Relaxed structures: P41212 Ti5Si4(100) on P63/mmc NiSb(0001)

1 cell of Ti5Si4(100) on 6 of NiSb(0001), with [010] along [1-100]; the film is strained by +1.5% and −3.3% in the plane and +0.5% along its normal. The learned potential PET-MAD placed the film on the substrate, for up to three pairs of terminations. DFT then relaxed up to 6 Å on each side of the interface, with the rest of the substrate held and the rest of the film rigid, and the same atoms of each slab alone.

The interface (30 Ni, 30 Sb, 32 Si and 40 Ti atoms), relaxed in r2SCAN+rVV10:
132
Lattice="0 6.7807 0 -11.7445 0 0 0 0 38.4" pbc="T T F"
Sb -9.787 1.128 6.742
Sb -5.872 1.128 6.742
Sb -1.957 1.128 6.742
Sb -7.829 4.518 6.742
Sb -3.914 4.518 6.742
Sb 0 4.518 6.742
Ni -9.785 3.389 7.96
Ni -5.87 3.389 7.96
Ni -1.956 3.389 7.96
Ni -11.743 6.779 7.96
Ni -7.828 6.779 7.96
Ni -3.913 6.779 7.96
Sb -11.742 2.261 9.154
Sb -7.827 2.261 9.154
Sb -3.913 2.261 9.154
Sb -9.785 5.651 9.154
Sb -5.87 5.651 9.154
Sb -1.955 5.651 9.154
Ni -9.788 3.389 10.5
Ni -5.874 3.389 10.5
Ni -1.959 3.389 10.5
Ni -7.831 6.779 10.5
Ni -3.916 6.779 10.5
Ni -0.001 6.779 10.5
Sb -9.787 1.13 11.746
Sb -5.872 1.13 11.746
Sb -1.957 1.13 11.746
Sb -7.83 4.52 11.746
Sb -3.915 4.52 11.746
Sb 0 4.52 11.746
Ni -7.83 0 13.021
Ni -3.915 0 13.021
Ni 0 0 13.021
Ni -9.787 3.39 13.021
Ni -5.872 3.39 13.021
Ni -1.957 3.39 13.021
Sb -11.726 2.254 14.279
Sb -7.793 2.261 14.336
Sb -3.933 2.3 14.27
Sb -9.759 5.608 14.287
Sb -1.971 5.646 14.266
Sb -5.881 5.689 14.276
Ni -1.962 3.416 15.468
Ni -4.046 0.106 15.561
Ni -5.802 3.483 15.62
Ni -11.74 6.601 15.565
Ni -9.782 3.364 15.651
Ni -7.593 0.114 15.769
Sb -1.963 1.052 16.56
Sb -9.826 0.922 16.685
Sb -7.757 4.614 16.917
Sb -3.877 4.743 16.866
Sb -5.75 1.468 17.089
Sb -11.658 4.348 17.096
Ni -2.016 3.326 17.861
Ni -6.155 6.128 18.165
Ni -3.735 0.357 18.354
Ni -9.885 2.718 18.362
Ni -5.58 3.677 18.541
Ni -11.018 6.268 18.658
Ti -8.369 0.341 18.952
Si -7.706 2.834 19.04
Ti -1.264 1.492 19.077
Si -3.667 2.478 19.321
Si -9.37 4.716 19.276
Ti -2.419 5.004 19.396
Si -10.659 1.331 20.005
Si -4.817 5.942 19.956
Ti -11.561 3.813 20.112
Ti -6.008 1.544 20.348
Ti -7.098 4.955 20.335
Si -0.656 6.413 20.524
Si -1.977 2.872 21.053
Ti -3.081 0.517 21.324
Ti -4.233 3.944 21.338
Ti -10.064 5.961 21.307
Ti -8.926 2.649 21.353
Si -7.827 0.219 21.596
Si -6.573 3.546 22.299
Ti -1.201 4.88 22.32
Ti -0.11 1.595 22.363
Ti -5.645 6.118 22.475
Si -4.887 1.872 22.671
Si -10.573 4.003 22.712
Si -9.504 0.603 23.285
Si -3.452 5.249 23.353
Ti -2.699 2.711 23.543
Ti -8.203 4.986 23.622
Si -1.753 0.141 23.714
Ti -7.143 1.522 23.676
Si -0.509 3.594 24.375
Ti -4.107 0.567 24.649
Ti -9.998 2.548 24.702
Ti -5.262 3.893 24.658
Ti -11.122 5.993 24.695
Si -6.368 6.291 24.974
Si -7.639 2.951 25.632
Ti -1.272 1.578 25.666
Ti -2.324 4.908 25.714
Ti -8.571 0.384 25.821
Si -9.309 4.637 26
Si -3.636 2.513 26.071
Si -4.676 5.889 26.64
Si -10.771 1.238 26.667
Ti -11.512 3.765 26.843
Ti -5.993 1.507 26.969
Ti -7.048 4.972 27.029
Si -0.706 6.329 27.08
Si -1.952 2.896 27.754
Ti -8.94 2.591 27.906
Ti -10.079 5.981 27.981
Ti -3.056 0.487 28.084
Ti -4.205 3.947 28.087
Si -7.806 0.232 28.302
Si -6.615 3.454 28.927
Ti -0.15 1.547 29.017
Ti -1.15 4.904 29.061
Ti -5.623 6.088 29.148
Si -10.535 3.931 29.281
Si -4.862 1.831 29.363
Si -9.523 0.756 29.948
Ti -8.243 5.078 30.068
Si -3.4 5.238 30.159
Ti -2.651 2.672 30.284
Ti -7.107 1.42 30.48
Si -1.791 0.216 30.576
Ti -11.01 5.787 30.956
Si -0.28 3.398 31.061
Ti -5.319 3.834 31.064
Ti -9.575 2.853 31.283
Ti -4.329 0.536 31.38
Si -6.484 6.03 31.688

The strained slab of P41212 Ti5Si4(100) alone (32 Si and 40 Ti atoms), relaxed in r2SCAN+rVV10:
72
Lattice="0 6.7807 0 -11.7445 0 0 0 0 25.92" pbc="T T F"
Ti -1.308 1.678 6.587
Si -7.752 2.755 6.617
Ti -8.435 0.299 6.783
Si -9.237 4.525 6.787
Ti -2.474 4.725 7.026
Si -3.677 2.313 7.062
Si -10.674 1.324 7.436
Si -4.73 6.107 7.548
Ti -11.517 3.753 7.734
Ti -6.958 4.911 7.863
Si -0.727 6.393 7.89
Ti -6.081 1.608 8.085
Si -1.937 2.837 8.688
Ti -10.067 5.931 8.8
Ti -4.189 3.963 8.975
Ti -3.037 0.478 9.061
Ti -8.954 2.525 9.05
Si -7.815 0.122 9.24
Ti -0.093 1.553 9.942
Si -6.569 3.544 9.892
Ti -1.174 4.915 9.877
Ti -5.606 6.112 10.117
Si -4.871 1.883 10.326
Si -10.558 4.01 10.317
Si -9.507 0.558 10.882
Si -3.411 5.235 10.991
Ti -2.672 2.696 11.169
Ti -8.177 4.966 11.246
Ti -7.143 1.502 11.287
Si -1.704 0.116 11.359
Si -0.487 3.581 11.994
Ti -4.085 0.554 12.268
Ti -9.976 2.536 12.321
Ti -5.24 3.881 12.277
Ti -11.099 5.981 12.314
Si -6.346 6.279 12.593
Ti -1.25 1.566 13.285
Si -7.616 2.939 13.251
Ti -2.301 4.896 13.333
Ti -8.548 0.371 13.44
Si -9.287 4.625 13.618
Si -3.614 2.501 13.69
Si -10.749 1.226 14.285
Si -4.654 5.877 14.259
Ti -11.49 3.753 14.462
Ti -5.971 1.495 14.588
Ti -7.026 4.959 14.648
Si -0.684 6.317 14.699
Si -1.93 2.884 15.372
Ti -8.918 2.579 15.525
Ti -10.057 5.968 15.6
Ti -3.034 0.475 15.703
Ti -4.182 3.935 15.705
Si -7.784 0.22 15.921
Si -6.593 3.442 16.546
Ti -0.127 1.535 16.636
Ti -1.127 4.892 16.68
Ti -5.601 6.076 16.767
Si -10.513 3.919 16.9
Si -4.84 1.819 16.982
Si -9.501 0.744 17.567
Ti -8.221 5.066 17.687
Si -3.378 5.226 17.777
Ti -2.629 2.66 17.903
Ti -7.085 1.408 18.099
Si -1.768 0.204 18.195
Ti -10.988 5.775 18.575
Si -0.258 3.386 18.68
Ti -5.297 3.822 18.683
Ti -9.553 2.841 18.902
Ti -4.307 0.524 18.999
Si -6.462 6.018 19.307

The interface (30 Ni, 30 Sb, 32 Si and 40 Ti atoms), relaxed in r2SCAN+rVV10:
132
Lattice="0 6.7807 0 -11.7445 0 0 0 0 38.4" pbc="T T F"
Sb -9.787 1.128 6.756
Sb -5.872 1.128 6.756
Sb -1.957 1.128 6.756
Sb -7.829 4.518 6.756
Sb -3.914 4.518 6.756
Sb 0 4.518 6.756
Ni -9.785 3.389 7.974
Ni -5.87 3.389 7.974
Ni -1.956 3.389 7.974
Ni -11.743 6.779 7.974
Ni -7.828 6.779 7.974
Ni -3.913 6.779 7.974
Sb -11.742 2.261 9.168
Sb -7.827 2.261 9.168
Sb -3.913 2.261 9.168
Sb -9.785 5.651 9.168
Sb -5.87 5.651 9.168
Sb -1.955 5.651 9.168
Ni -9.788 3.389 10.514
Ni -5.874 3.389 10.514
Ni -1.959 3.389 10.514
Ni -7.831 6.779 10.514
Ni -3.916 6.779 10.514
Ni -0.001 6.779 10.514
Sb -9.787 1.13 11.76
Sb -5.872 1.13 11.76
Sb -1.957 1.13 11.76
Sb -7.83 4.52 11.76
Sb -3.915 4.52 11.76
Sb 0 4.52 11.76
Ni -7.83 0 13.035
Ni -3.915 0 13.035
Ni 0 0 13.035
Ni -9.787 3.39 13.035
Ni -5.872 3.39 13.035
Ni -1.957 3.39 13.035
Sb -11.74 2.249 14.276
Sb -7.819 2.251 14.315
Sb -5.858 5.639 14.341
Sb -9.79 5.66 14.313
Sb -1.984 5.665 14.304
Sb -3.933 2.257 14.354
Ni -7.819 0.022 15.529
Ni -1.986 3.405 15.475
Ni -3.982 0.011 15.643
Ni -5.846 3.335 15.637
Ni -9.802 3.379 15.567
Ni -11.738 6.747 15.598
Sb -1.935 1.052 16.739
Sb -7.815 4.535 16.803
Sb -0.064 4.462 16.839
Sb -10.023 1.205 17.059
Sb -3.867 4.774 17.191
Sb -5.798 1.31 17.321
Ni -1.991 3.266 17.836
Ni -8.032 0.172 17.902
Ni -9.993 3.401 18.198
Ni -5.868 3.67 18.187
Ni -3.658 0.336 18.463
Ni -11.047 6.011 18.626
Ti -0.299 1.782 19.12
Si -8.89 5.159 19.132
Ti -6.427 6.088 19.267
Ti -7.679 2.641 19.399
Ti -1.656 4.895 19.543
Si -2.778 2.397 19.67
Ti -9.488 0.594 20.177
Si -4.02 5.899 20.315
Ti -4.999 1.587 20.368
Si -5.685 4.071 20.481
Ti -10.587 4.019 20.609
Si -0.105 6.528 20.731
Si -7.186 0.739 21.267
Si -1.101 2.93 21.29
Ti -7.908 5.021 21.499
Ti -2.401 0.558 21.682
Si -8.875 2.473 21.746
Ti -3.459 3.847 21.668
Si -10.086 6.013 22.341
Ti -6.49 2.861 22.573
Ti -5.365 6.247 22.61
Ti -11.209 1.605 22.714
Ti -0.595 4.939 22.695
Si -4.247 1.838 22.939
Ti -9.348 3.967 23.641
Si -2.98 5.321 23.6
Ti -8.268 0.495 23.682
Ti -2.039 2.744 23.802
Si -1.292 0.214 24.004
Si -6.956 4.839 24.031
Si -5.905 1.481 24.614
Si -11.598 3.616 24.688
Ti -10.844 6.137 24.856
Ti -3.55 0.557 25.014
Si -9.904 1.931 25.05
Ti -4.587 3.874 24.969
Si -8.659 5.265 25.707
Ti -0.512 1.512 25.981
Ti -7.527 2.866 26.027
Ti -1.667 4.966 25.99
Ti -6.404 6.311 26.034
Si -2.774 2.568 26.306
Si -4.021 5.897 26.937
Ti -9.445 0.484 26.99
Ti -10.479 3.951 27.038
Ti -4.968 1.692 27.108
Si -5.714 4.221 27.305
Si -0.061 6.325 27.415
Si -7.169 0.866 27.959
Si -1.111 2.996 27.985
Ti -7.909 5.097 28.173
Ti -2.4 0.57 28.319
Si -8.865 2.527 28.392
Ti -3.467 3.902 28.39
Si -10.115 5.886 29.052
Ti -5.348 6.238 29.216
Ti -11.253 1.516 29.273
Ti -6.506 2.957 29.314
Ti -0.626 4.925 29.492
Si -4.247 1.829 29.583
Ti -8.372 0.561 30.18
Ti -9.259 3.886 30.405
Si -3.033 5.378 30.381
Ti -2.1 2.76 30.555
Si -7.024 5.076 30.734
Si -1.266 0.339 30.809
Si -5.993 1.293 31.209
Ti -4.751 3.685 31.266
Si -11.531 3.485 31.447
Ti -10.755 6.095 31.499
Ti -3.627 0.672 31.683
Si -9.991 1.738 31.687

The strained slab of P41212 Ti5Si4(100) alone (32 Si and 40 Ti atoms), relaxed in r2SCAN+rVV10:
72
Lattice="0 6.7807 0 -11.7445 0 0 0 0 25.92" pbc="T T F"
Si -8.779 4.958 6.539
Ti -6.638 6.24 6.909
Ti -0.115 1.806 7.03
Si -2.55 2.405 7.215
Ti -7.611 2.761 7.202
Ti -1.599 4.803 7.351
Si -4.087 5.966 7.73
Ti -9.384 0.35 7.802
Ti -4.929 1.63 7.994
Si -5.695 4.188 8.094
Ti -10.55 4.06 8.193
Si -0.075 6.505 8.353
Si -7.148 0.798 8.918
Si -1.08 2.912 9.008
Ti -7.914 5.045 9.119
Ti -3.444 3.875 9.209
Ti -2.424 0.523 9.252
Si -8.925 2.413 9.349
Si -10.09 5.979 9.99
Ti -6.502 2.901 10.195
Ti -5.356 6.248 10.219
Ti -0.623 4.957 10.314
Ti -11.225 1.553 10.363
Si -4.249 1.861 10.545
Si -3.007 5.312 11.202
Ti -8.277 0.475 11.311
Ti -9.348 3.936 11.262
Ti -2.06 2.749 11.447
Si -1.324 0.213 11.623
Si -6.971 4.86 11.651
Si -5.922 1.48 12.237
Si -11.615 3.615 12.31
Ti -10.862 6.136 12.478
Ti -3.567 0.556 12.636
Ti -4.604 3.873 12.591
Si -9.921 1.93 12.672
Si -8.676 5.264 13.329
Ti -0.53 1.511 13.603
Ti -7.544 2.865 13.649
Ti -1.685 4.965 13.612
Ti -6.421 6.31 13.656
Si -2.791 2.567 13.928
Ti -9.463 0.483 14.612
Si -4.038 5.896 14.559
Ti -4.986 1.691 14.73
Ti -10.496 3.95 14.66
Si -5.731 4.22 14.927
Si -0.079 6.324 15.037
Si -7.186 0.865 15.581
Si -1.128 2.995 15.607
Ti -7.926 5.096 15.795
Ti -2.417 0.569 15.941
Si -8.882 2.526 16.014
Ti -3.484 3.901 16.012
Si -10.132 5.885 16.674
Ti -5.365 6.237 16.838
Ti -11.271 1.515 16.895
Ti -6.523 2.956 16.936
Ti -0.643 4.924 17.114
Si -4.264 1.828 17.205
Ti -8.389 0.56 17.802
Ti -9.276 3.885 18.027
Si -3.05 5.377 18.003
Ti -2.118 2.759 18.177
Si -1.283 0.338 18.432
Si -7.042 5.075 18.356
Si -6.01 1.292 18.832
Ti -4.769 3.684 18.888
Si -11.548 3.484 19.07
Ti -10.773 6.094 19.121
Ti -3.644 0.671 19.305
Si -10.008 1.737 19.309

The interface (30 Ni, 30 Sb, 32 Si and 40 Ti atoms), relaxed in r2SCAN+rVV10:
132
Lattice="0 6.7807 0 -11.7445 0 0 0 0 40.32" pbc="T T F"
Sb -9.787 1.128 7.309
Sb -5.872 1.128 7.309
Sb -1.957 1.128 7.309
Sb -7.829 4.518 7.309
Sb -3.914 4.518 7.309
Sb 0 4.518 7.309
Ni -9.785 3.389 8.527
Ni -5.87 3.389 8.527
Ni -1.956 3.389 8.527
Ni -11.743 6.779 8.527
Ni -7.828 6.779 8.527
Ni -3.913 6.779 8.527
Sb -11.742 2.261 9.721
Sb -7.827 2.261 9.721
Sb -3.913 2.261 9.721
Sb -9.785 5.651 9.721
Sb -5.87 5.651 9.721
Sb -1.955 5.651 9.721
Ni -9.788 3.389 11.067
Ni -5.874 3.389 11.067
Ni -1.959 3.389 11.067
Ni -7.831 6.779 11.067
Ni -3.916 6.779 11.067
Ni -0.001 6.779 11.067
Sb -9.787 1.13 12.313
Sb -5.872 1.13 12.313
Sb -1.957 1.13 12.313
Sb -7.83 4.52 12.313
Sb -3.915 4.52 12.313
Sb 0 4.52 12.313
Ni -7.83 0 13.588
Ni -3.915 0 13.588
Ni 0 0 13.588
Ni -9.787 3.39 13.588
Ni -5.872 3.39 13.588
Ni -1.957 3.39 13.588
Sb -3.895 2.282 14.838
Sb -5.876 5.679 14.848
Sb -7.891 2.245 14.871
Sb -11.71 2.251 14.856
Sb -9.808 5.596 14.876
Sb -1.922 5.701 14.888
Ni -5.942 3.437 16.023
Ni -1.805 3.492 16.096
Ni -7.912 6.715 16.119
Ni -3.884 0.088 16.219
Ni -9.873 3.299 16.233
Ni -11.632 6.763 16.173
Sb -6.002 1.089 17.309
Sb -3.928 4.482 17.262
Sb -1.798 1.301 17.367
Sb -8.025 4.391 17.477
Sb -9.71 1.13 17.7
Sb -11.612 4.58 17.721
Ni -6.075 3.269 18.474
Ni -3.932 1.667 18.561
Ni -0.029 0.229 18.685
Ni -1.978 3.586 18.651
Ni -7.727 6.547 18.678
Si -5.634 5.49 19.252
Ti -3.207 6.368 19.34
Ni -11.161 2.645 19.53
Ti -4.297 3.404 19.96
Ti -6.221 0.985 20.24
Ti -1.618 1.927 20.454
Si -0.868 6.267 20.512
Ti -7.3 4.293 20.638
Si -8.634 0.026 20.75
Si -2.324 4.513 20.824
Si -9.51 2.975 21.166
Si -3.896 1.133 21.31
Ti -11.727 4.117 21.552
Ti -4.637 5.444 21.654
Ti -10.937 0.789 21.813
Si -5.671 2.749 21.959
Si -6.864 6.347 22.388
Ti -3.246 3.175 22.737
Ti -9.075 5.157 22.711
Ti -7.971 1.883 22.843
Ti -2.124 6.643 22.785
Si -0.96 2.215 23.012
Si -11.457 5.573 23.628
Ti -4.981 0.785 23.784
Ti -6.091 4.311 23.753
Ti -10.494 3.024 23.862
Si -9.772 0.462 24.089
Si -3.682 5.155 24.15
Si -2.628 1.788 24.712
Si -8.329 3.906 24.77
Ti -7.569 6.446 24.935
Ti -1.317 4.175 25.037
Ti -0.276 0.843 25.07
Si -6.63 2.232 25.133
Si -5.384 5.566 25.79
Ti -8.982 1.813 26.064
Ti -4.252 3.167 26.11
Ti -10.137 5.266 26.073
Ti -3.129 6.612 26.117
Si -11.243 2.869 26.389
Si -0.769 6.209 27.047
Ti -6.147 0.801 27.081
Ti -7.199 4.252 27.129
Ti -1.701 1.996 27.236
Si -2.448 4.52 27.409
Si -8.509 6.636 27.49
Si -9.562 3.275 28.049
Si -3.893 1.173 28.065
Ti -4.637 5.407 28.277
Ti -10.878 0.873 28.38
Si -5.583 2.839 28.493
Ti -0.19 4.182 28.452
Si -6.83 6.215 29.167
Ti -2.079 6.549 29.324
Ti -7.967 1.851 29.446
Ti -3.23 3.269 29.455
Ti -9.088 5.198 29.515
Si -0.971 2.136 29.72
Ti -5.087 0.9 30.296
Si -11.518 5.669 30.389
Ti -5.949 4.2 30.501
Ti -10.498 3.056 30.56
Si -9.76 0.527 30.768
Si -3.747 5.402 30.85
Si -2.682 1.587 31.321
Ti -1.377 3.996 31.494
Si -8.219 3.877 31.578
Ti -7.507 6.426 31.666
Ti -0.278 0.981 31.892
Si -6.711 2.066 31.909
Ti -10.105 5.295 32.466
Ti -9.191 1.781 32.775
Si -11.316 3.127 33.082

The strained slab of P41212 Ti5Si4(100) alone (32 Si and 40 Ti atoms), relaxed in r2SCAN+rVV10:
72
Lattice="0 6.7807 0 -11.7445 0 0 0 0 28" pbc="T T F"
Si -5.449 5.293 6.928
Ti -3.328 6.635 7.308
Ti -4.213 3.139 7.602
Ti -6.13 0.653 8.161
Si -0.839 6.394 8.197
Ti -1.626 2.019 8.398
Si -2.343 4.579 8.506
Ti -7.259 4.504 8.579
Si -8.526 0.083 8.752
Si -9.619 3.046 9.235
Si -3.865 1.155 9.298
Ti -4.627 5.404 9.504
Ti -0.062 4.249 9.553
Si -5.661 2.783 9.669
Ti -10.955 0.767 9.773
Si -6.833 6.342 10.372
Ti -3.229 3.251 10.57
Ti -9.079 5.199 10.64
Ti -2.09 6.608 10.644
Ti -7.943 1.907 10.75
Si -0.968 2.244 10.904
Ti -6.062 4.28 11.622
Si -11.461 5.622 11.583
Ti -4.987 0.806 11.696
Ti -10.511 3.06 11.814
Si -9.764 0.502 12.023
Si -3.685 5.187 12.035
Si -2.641 1.823 12.593
Si -8.314 3.933 12.679
Ti -1.316 4.199 12.95
Ti -7.565 6.466 12.871
Ti -0.287 0.884 12.983
Si -6.621 2.256 13.044
Si -5.376 5.59 13.702
Ti -8.974 1.836 13.975
Ti -4.244 3.191 14.021
Ti -10.129 5.29 13.984
Ti -3.121 6.636 14.028
Si -11.235 2.893 14.3
Ti -6.139 0.825 14.992
Ti -7.191 4.275 15.04
Si -0.761 6.233 14.958
Ti -1.693 2.019 15.148
Si -2.439 4.544 15.32
Si -8.5 6.659 15.401
Si -3.885 1.196 15.977
Si -9.554 3.299 15.96
Ti -4.628 5.431 16.188
Ti -10.87 0.896 16.291
Si -5.575 2.862 16.404
Ti -0.181 4.206 16.363
Si -6.822 6.239 17.078
Ti -2.071 6.573 17.235
Ti -7.959 1.875 17.357
Ti -3.222 3.293 17.366
Ti -9.08 5.221 17.426
Si -0.963 2.159 17.631
Ti -5.078 0.924 18.207
Si -11.51 5.693 18.301
Ti -5.941 4.224 18.412
Ti -10.489 3.08 18.471
Si -9.752 0.55 18.679
Si -3.739 5.426 18.761
Si -2.674 1.611 19.232
Ti -1.369 4.02 19.405
Si -8.21 3.9 19.489
Ti -7.498 6.449 19.577
Ti -0.27 1.005 19.803
Si -6.703 2.09 19.82
Ti -10.097 5.319 20.377
Ti -9.182 1.805 20.686
Si -11.308 3.15 20.993
